Relaxed structures: GaSi on amorphous Al2O3

The learned potential PET-MAD made the oxide and the electrode by melting and quenching. DFT then relaxed the atoms toward forces of 0.1 eV/Å.

A periodic stack of oxide and electrode (Al58Ga37O87Si37), relaxed in r2SCAN:
219
Lattice="10.5 0 0 0 10.5 0 0 0 27.9719" pbc="T T T"
O 7.679 8.559 0.026
Al 9.951 3.402 0.338
O 7.043 5.946 0.609
Al 0.061 6.489 0.724
O 1.765 6.515 0.949
O 9.053 1.979 1.015
O 1.283 3.358 1.006
O 4.357 1.746 1.124
O 4.029 4.739 1.119
Al 7.238 1.836 1.209
O 6.485 3.483 1.178
O 2.471 9.53 1.239
O 6.618 0.188 1.309
O 9.846 4.97 1.273
Al 4.875 10.352 1.38
Al 9.888 0.476 1.54
O 10.439 8.054 1.626
Al 7.26 9.085 1.72
Al 4.854 3.286 1.833
O 5.498 8.579 1.81
Al 2.818 5.644 2.036
O 0.878 1.1 2.146
Al 1.739 8.163 2.113
Al 7.019 5.984 2.402
O 8.798 9.884 2.541
O 7.785 7.57 2.647
Al 1.415 2.871 2.729
Al 2.347 0.239 2.769
O 3.101 7.229 2.818
O 7.385 1.885 3.017
O 4.157 10.445 3.035
O 7.897 4.655 3.149
Al 9.623 4.789 3.062
Al 4.761 7.657 3.136
Al 9.411 8.042 3.119
O 5.492 6.046 3.245
O 2.258 4.582 3.318
O 5.251 3.366 3.513
O 10.191 6.362 3.486
O 2.556 1.857 3.63
O 10.431 3.328 3.635
O 1.463 9.36 3.559
Al 7.105 3.32 4.104
Al 8.094 0.829 4.236
Al 4.952 10.272 4.619
O 9.854 0.566 4.67
Al 4.867 4.642 4.689
O 4.91 8.505 4.674
O 9.77 8.322 4.861
O 6.671 0.084 4.975
Al 0.403 9.653 4.987
Al 10.089 2.302 5.109
Al 2.403 5.109 5.117
O 8.342 2.468 5.161
O 3.919 6.052 5.298
Al 10.147 6.582 5.3
Al 2.835 2.066 5.352
O 3.455 3.692 5.539
O 6.386 4.316 5.452
O 3.696 0.494 5.708
O 8.792 5.653 5.673
O 1.132 5.936 5.831
O 1.154 2.276 5.92
Al 4.714 7.425 6.072
O 1.288 9.515 6.446
Al 7.295 5.426 6.45
O 6.276 6.883 6.617
Al 2.907 9.913 7.013
Ga 7.123 10.374 7.05
O 3.808 8.389 7.191
Ga 0.801 2.343 7.919
Ga 7.168 8.11 7.911
Ga 9.194 0.956 8.241
Ga 0.639 8.29 8.245
Ga 6.035 1.676 8.296
Ga 4.003 3.039 8.633
Ga 0.005 4.595 8.704
Si 7.583 4.848 8.73
Si 9.181 6.71 8.757
Si 2.653 0.987 8.865
Ga 2.918 7.508 8.871
Si 7.998 2.731 9.502
Si 3.329 5.148 9.575
Si 10.122 9.765 9.919
Si 5.831 8.222 9.965
Ga 5.12 0.316 10.327
Ga 5.951 5.698 10.267
Si 1.66 0.08 10.831
Si 3.593 8.921 10.801
Ga 10.019 2.925 10.871
Si 9.433 7.688 10.927
Ga 1.352 4.793 10.998
Ga 7.853 10.195 11.125
Si 7.207 7.556 11.796
Ga 7.441 3.008 11.915
Si 4.109 5.233 11.881
Ga 1.51 2.146 12.147
Si 5.453 1.666 12.318
Ga 0.563 6.623 12.425
Si 3.675 3.138 12.828
Ga 6.721 5.29 12.809
Ga 3.624 7.442 12.77
Ga 9.129 1.448 13.046
Ga 1.738 9.469 13.186
Ga 9.704 9.51 13.333
Ga 5.97 8.425 13.742
Si 5.37 0.159 14.071
Ga 8.538 3.826 14.187
Si 10.335 5.466 14.433
Ga 0.78 1.655 14.479
Si 3.124 0.373 14.7
Si 8.141 8.487 14.819
Ga 2.074 6.883 14.936
Si 3.276 2.786 15.137
Ga 6.186 4.948 15.393
Ga 4.671 6.893 15.435
Ga 1.248 4.033 15.819
Si 9.414 6.973 15.967
Si 6.261 0.775 16.145
Ga 8.33 2.382 16.225
Si 0.075 0.498 16.432
Si 5.306 2.913 16.433
Si 8.384 10.155 16.417
Ga 0.873 8.191 16.764
Si 2.677 9.887 16.752
Ga 7.753 5.757 17.237
Si 4.341 8.385 17.365
Si 5.821 9.992 18.147
Si 0.654 3.942 18.177
Si 0.393 1.601 18.471
Si 7.904 2.711 18.587
Si 8.096 9.567 18.65
Si 2.556 0.672 18.698
Si 5.552 2.913 18.777
Ga 3.72 6.58 18.843
Si 1.249 7.063 18.921
Ga 2.999 4.112 19.032
Si 9.108 4.794 19.117
Ga 5.96 5.298 19.265
Ga 9.341 7.5 19.425
Si 4.65 0.909 19.709
Ga 2.419 9.001 19.684
Si 9.028 0.98 19.786
O 2.754 3.755 20.984
O 6.655 5.263 21.217
O 3.464 8.785 21.288
Al 8.303 4.552 21.413
O 9.078 8.018 21.496
Al 4.947 9.745 21.717
O 6.712 10.309 21.712
Al 1.799 2.495 21.784
O 0.309 3.432 21.833
Al 2.294 5.271 21.753
O 1.344 6.8 21.937
O 8.205 2.898 22.027
O 3.819 6.132 21.974
O 5.97 7.974 21.98
Al 7.575 8.793 22.024
O 0.833 0.98 22.065
Al 5.562 6.264 22.127
Al 7.212 1.431 22.309
Al 9.781 1.939 22.428
Al 10.172 7.065 22.51
O 9.374 5.473 22.579
Al 2.782 7.777 22.601
O 5.83 2.104 23.061
O 8.675 0.647 23.158
O 2.772 1.892 23.193
O 4.365 10.166 23.343
Al 1.83 0.349 23.387
Al 0.032 4.339 23.45
O 1.769 9.068 23.373
O 1.799 4.745 23.457
O 7.781 8.614 23.791
Al 4.345 2.211 23.869
O 6.154 5.957 23.854
O 10.103 2.745 24.061
O 3.3 7.045 24.199
O 4.383 3.996 24.305
O 10.429 7.398 24.285
Al 3.109 5.267 24.468
Al 6.617 7.537 24.551
Al 8.466 10.144 24.584
Al 6.075 4.388 24.765
O 0.922 0.229 24.94
Al 0.873 8.873 24.922
Al 5.167 10.177 24.867
O 7.416 3.251 24.986
O 9.857 4.946 25.118
O 6.85 0.11 25.158
O 5.263 8.434 25.304
O 4.541 1.291 25.426
Al 9.276 3.28 25.549
Al 9.419 6.564 25.539
O 9.58 9.239 25.671
Al 7.214 1.687 25.823
O 8.946 1.326 25.895
O 7.615 6.893 25.9
Al 3.701 7.465 25.92
O 2.999 5.676 26.176
O 2.293 8.654 26.256
Al 0.138 0.889 26.429
O 5.798 4.635 26.538
O 0.311 2.775 26.76
O 3.556 3.182 27.054
O 1.88 0.929 27.23
Al 4.624 1.651 27.226
O 8.616 3.884 27.202
O 9.987 7.117 27.155
O 6.425 1.893 27.334
Al 4.18 4.996 27.285
O 4.824 6.919 27.277
Al 6.587 7.22 27.428
Al 9.317 8.795 27.365
Al 1.962 2.657 27.512
Al 2.662 9.896 27.502
O 4.38 10.306 27.564
Al 7.047 4.359 27.752
O 10.125 10.265 27.898

A periodic stack of oxide and electrode (Al58Ga37O87Si37), relaxed in r2SCAN:
219
Lattice="10.5 0 0 0 10.5 0 0 0 28.67" pbc="T T T"
Al 0.5 0.456 0.068
O 6.149 3.592 0.254
O 3.422 4.306 0.305
O 8.954 4.306 0.341
Al 2.718 6.043 0.296
O 4.046 1.407 0.522
O 6.205 6.053 0.494
Al 5.773 1.911 0.587
Al 3.568 10.146 0.769
Al 2.876 2.702 0.863
O 1.793 9.914 0.859
O 1.024 6.062 0.97
Al 1.072 8.073 1.043
Al 7.354 4.814 1.103
Al 5.624 7.686 1.164
O 9.782 8.318 1.317
Al 10.086 5.197 1.403
O 3.925 6.857 1.514
O 10.319 1.157 1.697
O 4.964 9.491 1.657
O 8.667 6.121 2.032
O 6.266 1.468 2.188
O 0.299 4.064 2.525
O 8.028 9.83 2.464
O 2.446 2.459 2.555
O 6.619 7.738 2.626
Al 8.463 8.056 2.637
Al 0.663 2.344 2.688
O 7.411 4.152 2.724
O 1.789 7.875 2.68
Al 6.282 10.231 2.698
Al 3.171 6.727 3.147
Al 9.312 0.478 3.181
Al 6.746 2.725 3.483
O 2.733 5.057 3.514
Al 8.121 5.544 3.742
O 5.018 3.111 3.909
O 8.039 1.526 3.998
O 10.096 9.559 4.043
O 0.07 1.564 4.12
Al 3.196 3.269 4.089
Al 0.903 4.916 4.1
Al 0.773 8.239 4.052
O 8.736 7.304 4.214
Al 5.94 7.766 4.327
O 5.747 9.696 4.254
O 6.471 5.993 4.53
O 4.094 7.541 4.467
O 9.583 4.856 4.568
O 0.999 6.609 4.773
O 1.538 3.521 5.016
O 1.696 9.097 5.271
O 7.101 3.432 5.368
O 3.567 1.987 5.462
Al 0.515 2.24 5.674
Al 5.253 2.632 5.679
Al 8.066 1.834 5.795
O 6.838 8.316 5.837
Al 3.216 8.401 5.808
Al 0.047 9.947 5.859
Al 8.407 7.528 5.979
O 6.3 1.204 6.104
Al 6.449 5.077 6.056
Al 5.921 9.951 6.056
Al 9.406 4.648 6.317
O 9.024 0.331 6.36
O 9.531 2.89 6.399
O 4.085 9.827 6.37
O 1.205 0.798 6.453
O 4.976 4.184 6.516
O 10.034 8.209 6.455
O 8.071 5.809 6.558
Al 0.86 6.935 6.557
Al 3.016 0.813 6.65
O 2.503 7.342 7.032
O 0.199 5.459 7.187
Ga 8.537 0.397 8.32
Ga 5.251 4.161 8.476
Si 5.612 6.875 8.501
Si 6.694 9.037 8.5
Ga 3.515 1.794 8.898
Ga 7.327 2.614 8.867
Ga 3.191 7.294 8.928
Ga 10.101 5.711 9.247
Ga 8.762 7.878 9.314
Ga 3.125 9.801 9.663
Ga 3.172 4.813 9.781
Ga 9.655 3.338 9.882
Ga 0.87 7.857 10.041
Si 1.65 2.858 10.168
Si 10.051 10.143 10.166
Si 5.484 1.506 10.275
Si 6.335 9.877 10.637
Si 6.032 5.96 10.705
Si 1.481 0.686 11.176
Ga 6.795 3.624 11.255
Si 8.177 6.549 11.399
Si 8.317 10.179 11.853
Ga 0.495 6.109 12.072
Si 4.177 5.904 12.156
Ga 3.1 3.66 12.387
Ga 5.279 8.589 12.43
Si 4.878 2.008 12.509
Ga 0.539 3.307 12.562
Ga 3.343 10.446 12.707
Ga 8.81 4.638 12.876
Ga 0.43 8.634 12.862
Si 8.399 8.166 13.035
Ga 2.899 7.831 13.145
Ga 0.37 0.826 13.477
Ga 6.843 2.891 13.771
Si 8.346 0.927 13.93
Ga 5.578 5.342 14.157
Ga 6.436 7.676 14.504
Ga 2.166 3.473 14.858
Ga 5.383 0.307 15.014
Ga 2.534 0.647 14.961
Si 9.407 5.342 15.207
Si 2.844 7.152 15.449
Ga 7.988 9.607 15.518
Ga 10.317 3.12 15.926
Si 3.825 4.955 16.034
Si 0.64 6.736 15.977
Ga 0.171 0.413 16.092
Ga 6.422 3.975 16.131
Si 9.881 8.639 16.599
Ga 3.279 9.312 16.62
Si 5.682 8.601 16.733
Ga 3.259 2.179 16.803
Si 8.106 5.323 17.141
Si 5.627 2.066 17.22
Si 6.736 0.05 17.606
Si 1.159 5.883 18.101
Ga 10.311 1.918 18.36
Si 3.472 5.306 18.352
Si 9.842 4.341 18.478
Ga 5.164 7.121 18.823
Si 9.284 8.486 18.841
Si 3.087 10.37 18.882
Si 8.615 0.257 18.983
Si 2.142 2.026 18.958
Si 7.635 6.639 19.08
Si 5.456 2.678 19.473
Ga 0.895 7.647 19.703
Ga 5.452 0.204 19.81
Si 3.295 8.413 20.035
Si 3.452 3.699 20.152
Si 8.798 4.969 20.516
Si 7.288 3.111 20.909
Si 7.566 0.709 21.031
O 3.473 8.839 21.723
O 0.035 2.595 21.84
Al 0.517 6.739 21.958
O 6.493 6.993 22.049
O 8.693 0.034 22.126
O 1.439 5.267 22.213
O 6.409 3.581 22.32
Al 4.934 7.866 22.296
O 0.505 10.047 22.288
Al 10.131 1.083 22.419
O 4.311 6.151 22.507
O 9.517 7.418 22.686
Al 2.025 9.331 22.673
Al 3.088 4.853 22.808
Al 5.878 5.275 22.812
Al 0.658 3.807 22.873
Al 7.835 7.128 23.154
O 1.609 7.696 23.153
Al 9.508 9.165 23.175
O 2.333 3.28 23.403
O 5.221 9.124 23.545
O 6.96 1.03 23.745
Al 5.896 2.495 23.83
O 7.876 8.707 23.929
O 4.871 4.111 24.04
O 7.117 5.781 24.091
O 2.409 10.323 24.115
O 9.931 1.261 24.227
O 10.278 4.5 24.184
O 4.466 1.411 24.407
Al 6.738 9.909 24.503
O 2.947 5.653 24.642
Al 3.01 2.333 24.679
Al 2.123 7.158 24.705
O 10.406 9.262 24.729
Al 4.097 9.943 24.69
Al 8.31 1.644 24.9
O 7.228 3.084 24.978
Al 0.781 0.279 25.175
Al 7.207 4.749 25.5
O 3.194 8.331 25.514
O 1.63 1.753 25.642
Al 4.171 4.808 25.558
Al 10.369 5.361 25.626
O 0.7 6.919 25.738
O 7.926 0.142 25.854
O 5.503 9.81 25.85
O 3.282 3.429 26.2
O 8.706 5.101 26.34
Al 10.48 8.514 26.319
O 5.714 4.898 26.478
O 8.962 2.273 26.839
Al 1.714 2.956 26.894
O 0.523 4.249 26.942
O 0.732 10.101 26.926
Al 3.351 7.953 27.197
O 9.246 7.899 27.288
Al 8.172 0.853 27.411
Al 9.342 3.845 27.399
O 3.891 6.253 27.504
Al 5.851 9.749 27.549
O 4.179 9.294 27.976
O 6.512 0.838 28.068
Al 5.127 4.974 28.207
O 2.006 7.672 28.248
O 1.514 2.124 28.467
O 9.2 10.464 28.461
O 6.83 8.641 28.568
Al 8.662 8.773 28.61

A periodic stack of oxide and electrode (Al58Ga37O87Si37), relaxed in r2SCAN:
219
Lattice="10.5 0 0 0 10.5 0 0 0 28.5032" pbc="T T T"
O 2.696 0.399 0.08
O 6.979 4.037 0.077
O 10.231 7.384 0.116
O 6.073 10.368 0.128
Al 5.856 8.668 0.241
Al 5.277 4.121 0.303
O 0.398 1.622 0.421
O 7.58 8.124 0.645
Al 0.677 3.374 0.772
Al 2.546 5.221 0.772
Al 5.902 1.327 0.947
O 1.216 9.212 1.088
O 4.383 8.438 1.174
Al 8.023 3.551 1.366
O 7.617 1.767 1.536
O 2.333 3.545 1.491
Al 1.346 0.416 1.567
O 9.777 3.875 1.717
O 1.813 6.378 1.844
Al 0.541 7.697 1.844
O 4.923 4.096 2.085
Al 7.831 7.689 2.383
O 4.956 1.454 2.461
Al 3.579 2.777 2.549
O 6.214 6.944 2.486
O 9.435 6.899 2.501
Al 8.422 0.562 2.618
O 7.678 4.728 2.623
O 10.231 0.417 2.673
O 2.525 1.038 2.734
Al 4.664 7.781 2.731
Al 6.006 5.227 2.937
O 7.774 9.41 2.978
Al 9.496 5.16 3.127
Al 4.006 0.273 3.375
O 3.905 6.396 3.487
Al 2.103 6.385 3.62
O 1.193 7.987 3.626
O 0.66 5.278 3.931
O 4.545 9.144 3.885
O 3.18 3.278 4.238
O 8.316 1.219 4.254
Al 10.263 0.633 4.48
O 5.946 5.249 4.658
O 7.766 7.361 4.684
O 0.237 2.304 4.762
O 8.873 4.707 4.84
Al 7.887 9.075 4.778
O 4.104 0.843 5.036
Al 0.512 8.643 5.123
O 9.519 9.588 5.086
Al 1.703 3.13 5.308
O 1.306 10.278 5.291
Al 7.497 5.767 5.363
Al 4.32 5.862 5.362
O 2.511 6.037 5.406
Al 4.238 2.65 5.647
Al 7.295 1.313 5.72
Al 9.591 3.344 5.728
Al 0.819 5.744 5.717
Al 5 9.151 5.702
O 6.641 10.039 5.654
Al 2.696 0.443 6.117
O 5.978 2.434 6.065
O 0.118 7.267 6.123
O 4.992 7.402 6.057
O 0.609 4.134 6.339
O 4.414 4.323 6.41
O 2.625 2.161 6.481
O 8.599 2.193 6.596
O 3.646 9.645 6.856
O 7.293 5.14 6.981
Al 5.996 3.927 7.25
Ga 5.278 7.132 8.1
Ga 10.342 7.204 8.198
Ga 8.611 2.568 8.625
Si 3.374 9.344 8.599
Ga 8.447 5.404 8.705
Si 2.195 7.162 8.789
Ga 2.557 4.708 9.029
Si 6.853 8.734 9.016
Si 9.155 9.079 9.004
Ga 0.126 4.072 9.383
Ga 5.117 4.986 9.501
Si 1.815 0.451 9.623
Si 9.936 0.74 9.646
Ga 6.22 2.563 9.578
Si 5.309 10.391 9.57
Ga 3.325 2.498 10.202
Ga 7.035 6.663 10.497
Ga 1.869 6.812 11.142
Ga 9.91 8.397 11.334
Si 7.714 2.928 11.664
Si 9.876 3.929 11.702
Ga 4.771 6.373 11.685
Si 1.579 9.662 11.697
Si 8.845 0.867 11.894
Si 5.093 10.18 11.915
Ga 7.419 9.435 12.098
Ga 2.86 4.472 12.354
Si 3.534 8.412 12.383
Si 4.071 1.771 12.453
Si 10.339 6.119 12.468
Ga 7.896 6.98 12.81
Si 2.106 0.859 13.299
Si 0.366 2.444 13.379
Si 5.16 5.063 13.668
Ga 7.1 3.717 13.851
Si 9.317 0.99 14.327
Si 4.086 3.102 14.396
Si 1.113 6.01 14.463
Si 2.843 7.62 14.494
Si 1.816 3.783 14.6
Ga 6.45 8.246 14.682
Si 7.246 1.701 15.227
Si 4.742 6.582 15.336
Si 5.726 10.423 15.402
Si 3.381 0.509 15.506
Ga 8.738 7.736 15.527
Si 10.206 9.723 15.677
Ga 8.197 4.699 15.898
Si 1.982 9.149 15.998
Ga 10.181 2.855 16.437
Si 10.208 5.96 16.379
Ga 4.215 2.615 16.938
Ga 1.992 4.177 17.077
Ga 6.529 7.28 17.23
Ga 6.871 2.802 17.377
Ga 3.877 5.784 17.514
Ga 5.944 9.95 17.765
Ga 2.238 7.789 18.017
Si 9.764 9.486 17.996
Ga 3.32 10.44 18.288
Ga 7.138 5.174 18.41
Si 10.461 7.219 18.364
Ga 0.927 0.648 18.561
Ga 4.528 8.012 18.941
Si 1.024 2.994 18.975
Si 7.879 9.794 19.276
Ga 9.202 3.596 19.372
Ga 7.165 1.521 19.512
Ga 3.433 3.327 19.509
Ga 5.028 5.232 19.749
Si 9.029 6.14 19.899
Ga 4.786 1.193 19.99
Si 7.517 7.866 20.663
Si 5.312 7.278 21.067
O 8.746 2.703 21.156
O 1.685 5.025 21.544
O 2.507 8.281 21.504
O 5.01 10.461 21.629
Al 1.932 6.67 21.868
Al 9.591 1.587 22.317
Al 9.209 6.495 22.304
O 0.347 7.461 22.271
Al 3.931 9.168 22.257
O 10.27 10.332 22.328
O 0.743 2.336 22.417
Al 7.835 3.46 22.441
O 8.239 8.088 22.35
Al 1.172 9.159 22.427
O 7.869 0.497 22.558
Al 6.163 0.839 22.589
O 7.698 5.194 22.61
O 2.528 10.354 22.601
O 6.205 2.704 22.731
Al 1.693 3.819 22.713
O 3.2 2.744 22.758
Al 8.782 9.614 23.041
Al 2.083 1.386 23.122
Al 4.699 3.46 23.239
O 4.94 5.166 23.411
O 2.413 6.557 23.626
O 8.87 2.648 23.694
Al 6.646 5.43 24.007
O 9.718 6.162 23.969
O 4.2 8.612 24.025
O 5.461 0.539 24.188
Al 4.17 6.748 24.151
Al 0.798 7.055 24.3
O 0.977 8.833 24.26
O 1.77 3.936 24.55
O 1.361 1.196 24.736
O 6.055 6.889 24.713
O 9.112 9.945 24.801
O 4.659 3.224 25.073
O 7.668 4.61 25.245
Al 0.442 10.207 25.199
Al 8.563 2.944 25.433
Al 4.687 9.694 25.42
Al 5.541 1.741 25.458
Al 3.196 4.155 25.647
Al 9.278 5.621 25.596
Al 0.853 2.754 25.675
O 3.709 5.878 25.788
O 7.283 1.689 25.922
O 6.531 9.338 25.915
O 9.954 3.964 25.986
O 0.417 6.5 25.978
Al 7.909 10.463 26.046
Al 6.713 7.578 26.127
O 4.368 0.784 26.331
O 9.95 1.576 26.265
O 8.372 7.111 26.519
O 3.716 8.788 26.712
O 2.424 2.888 26.769
O 0.926 9.884 26.899
Al 3.935 6.954 27.235
O 5.673 7.333 27.512
O 8.85 9.943 27.531
Al 10.281 0.54 27.643
Al 3.445 1.592 27.571
Al 0.819 6.46 27.626
O 2.32 7.276 27.947
Al 8.835 8.148 27.938
Al 2.345 9.199 27.955
O 1.081 4.831 28.273
O 4.044 5.315 28.347
O 4.788 2.432 28.45

A periodic stack of oxide and electrode (Al58Ga37O87Si37), relaxed in r2SCAN:
219
Lattice="10.5 0 0 0 10.5 0 0 0 29.2727" pbc="T T T"
O 8.221 9.823 0.027
Al 3.962 1.463 0.254
O 4.892 2.999 0.395
O 5.913 7.725 0.417
O 5.292 0.119 0.544
Al 9.494 5.504 0.524
Al 2.239 5.691 0.499
Al 4.63 8.986 0.619
Al 6.575 3.379 0.849
O 8.863 3.8 0.787
Al 10.036 9.799 0.775
Al 7.003 0.168 0.962
O 10.099 1.029 1.005
O 7.418 1.849 1
O 0.617 5.184 1.014
O 1.41 9.753 1.001
O 8.437 6.669 1.071
O 2.393 7.285 1.268
Al 1.46 1.015 1.536
Al 6.84 6.661 1.598
O 6.079 4.993 1.654
Al 9.158 2.289 1.813
O 2.785 4.693 2.048
O 3.269 1.429 2.051
O 9.663 8.974 2.26
O 4.201 9.043 2.35
O 0.575 2.655 2.519
Al 1.099 4.356 2.548
Al 4.465 4.885 2.511
O 6.991 9.881 2.606
Al 3.122 7.695 2.806
O 4.456 6.529 3.197
O 7.109 7.341 3.247
O 1.085 0.283 3.334
O 8.351 2.239 3.335
Al 8.252 8.767 3.322
Al 3.918 2.103 3.527
Al 0.449 9.153 3.505
Al 5.38 9.811 3.489
O 4.805 3.667 3.737
O 5.339 1.043 3.885
O 0.324 4.913 3.937
O 1.797 8.041 3.909
Al 0.919 1.829 4.124
Al 7.116 1.551 4.325
Al 5.738 7.063 4.376
O 2.481 2.643 4.492
O 9.542 8.711 4.582
O 5.306 8.678 4.803
O 7.824 0.216 5.178
Al 5.438 3.998 5.447
O 6.097 5.664 5.382
O 2.653 5.8 5.394
O 6.752 2.824 5.515
O 0.057 1.497 5.561
Al 10.418 5.089 5.586
Al 1.846 7.311 5.63
Al 2.573 4.094 5.721
O 8.776 4.699 6.069
O 0.172 6.783 6.053
Al 9.172 0.556 6.183
Al 9.477 8.083 6.251
O 4.088 3.694 6.472
O 0.953 3.871 6.468
O 7.893 7.441 6.503
Al 7.431 5.798 6.632
O 2.041 8.714 6.601
Al 7.925 3.269 6.767
O 9.938 9.66 6.998
Ga 5.898 8.892 7.196
O 9.008 2.014 7.294
Al 0.359 2.362 7.271
O 6.881 4.412 7.626
Al 1.177 9.79 7.628
O 1.512 1.064 7.705
Si 6.093 0.677 8.403
Ga 3.822 3.892 8.708
Ga 3.077 1.471 8.921
Ga 4.685 7.057 8.874
Ga 2.089 5.636 9.195
Ga 9.999 5.691 9.18
Ga 6.215 3.451 9.299
Si 4.135 9.752 9.291
Ga 9.351 8.09 9.513
Si 7.721 10.091 9.806
Si 0.003 3.129 9.871
Ga 1.466 9.412 10.105
Ga 9.14 1.301 10.822
Ga 8.261 4.047 10.845
Ga 6.151 5.79 10.77
Si 2.862 7.364 10.799
Si 5.639 10.093 11.044
Ga 2.276 3.23 11.148
Ga 7.283 8.114 11.38
Si 9.854 6.503 11.66
Ga 1.238 0.498 12.075
Si 0.04 4.279 12.224
Ga 4.832 7.807 12.21
Ga 2.243 5.526 12.473
Ga 1.193 8.16 12.611
Si 5.689 1.152 12.737
Si 7.601 2.515 12.71
Ga 3.373 1.911 13.098
Ga 5.47 5.318 13.25
Si 9.636 1.164 13.395
Ga 8.659 7.616 13.469
Ga 2.473 9.867 14.207
Si 10.294 3.251 14.377
Si 4.582 8.632 14.437
Si 8.616 9.79 14.525
Si 6.295 10.252 14.543
Si 8.003 3.721 14.723
Si 7.318 6.003 14.733
Ga 3.677 4.273 14.755
Ga 1.755 6.491 14.825
Ga 3.491 1.725 15.63
Si 3.774 7.173 16.095
Ga 1.48 3.721 16.222
Si 10.303 6.755 16.303
Si 1.211 9.788 16.296
Ga 7.8 1.993 16.374
Si 5.512 0.626 16.601
Si 9.509 8.98 16.565
Si 4.899 5.244 16.888
Ga 8.886 4.962 17.025
Si 6.803 6.653 16.956
Si 1.648 1.392 17.234
Ga 5.534 8.766 17.395
Ga 9.725 1.25 17.736
Si 2.397 8.32 17.666
Si 0.763 6.726 18.475
Si 6.433 1.727 18.55
Si 1.493 4.54 18.619
Ga 8.457 3.319 18.938
Si 3.823 4.816 18.931
Ga 8.552 7.048 18.879
Si 9.144 9.695 18.983
Si 2.562 1.293 19.438
Si 4.5 2.656 19.51
Si 2.999 9.506 19.642
Ga 0.473 2.517 19.89
Si 5.257 8.739 19.851
Ga 5.41 6.337 19.976
Si 7.02 10.367 19.954
Ga 0.741 8.7 20.056
Ga 7.176 4.664 20.62
Al 9.147 7.18 21.382
Si 5.668 2.773 21.525
O 8.854 5.46 21.64
O 10.357 2.62 21.844
O 0.248 7.939 21.837
Ga 6.139 0.46 22.161
Al 10.082 4.344 22.161
O 1.072 5.159 22.218
O 4.365 3.528 22.522
O 8.266 8.015 22.703
O 2.789 0.918 22.897
O 8.548 0.574 23.104
O 6.607 5.837 23.116
Al 9.477 2.012 23.254
Al 1.175 8.191 23.31
Al 3.193 2.476 23.408
Al 5.203 4.826 23.398
O 2.915 8.661 23.415
Al 2.091 5.284 23.55
Al 3.874 10.212 23.472
O 9 3.744 23.584
Al 8.821 9.458 23.606
O 3.807 5.848 23.705
Al 7.145 7.361 23.982
Al 7.697 4.766 24.074
O 0.048 9.262 24.236
O 2.126 3.661 24.255
O 1.523 6.77 24.396
Al 3.754 7.469 24.497
O 5.5 7.821 24.511
O 6.239 3.906 24.634
O 7.616 9.033 24.847
O 4.079 2.303 24.907
O 9.986 1.854 24.984
O 8.117 6.165 25.081
O 4.364 10.091 25.214
Al 5.972 9.351 25.395
Al 5.643 2.557 25.671
O 6.964 1.427 25.935
Al 3.081 3.517 25.915
Al 0.127 3.219 26.007
O 0.014 4.99 25.952
Al 0.294 9.334 26.014
Al 8.685 1.273 26.143
Al 1.252 6.304 26.204
O 3.318 7.783 26.211
O 2.742 5.25 26.274
O 10.436 7.585 26.34
Al 9.118 6.343 26.542
O 1.682 2.613 26.643
O 9.339 10.181 26.685
O 1.72 10.088 26.751
O 4.634 3.437 26.885
Al 3.766 9.548 26.937
O 5.644 9.007 27.119
O 9.277 2.65 27.174
O 5.34 6.13 27.43
Al 3.527 6.416 27.428
O 7.96 7.553 27.422
Al 2.133 1.158 27.551
O 3.838 0.746 27.724
Al 6.26 7.534 27.878
Al 8.868 8.95 27.928
O 9.211 5.336 28.046
O 1.774 6.724 28.133
Al 8.524 3.742 28.271
Al 5.075 4.385 28.259
O 6.825 3.976 28.434
O 3.434 8.739 28.623
O 10.415 8.642 28.724
O 3.654 5.253 28.876
O 2.099 1.672 29.226
Al 1.713 8.351 29.165
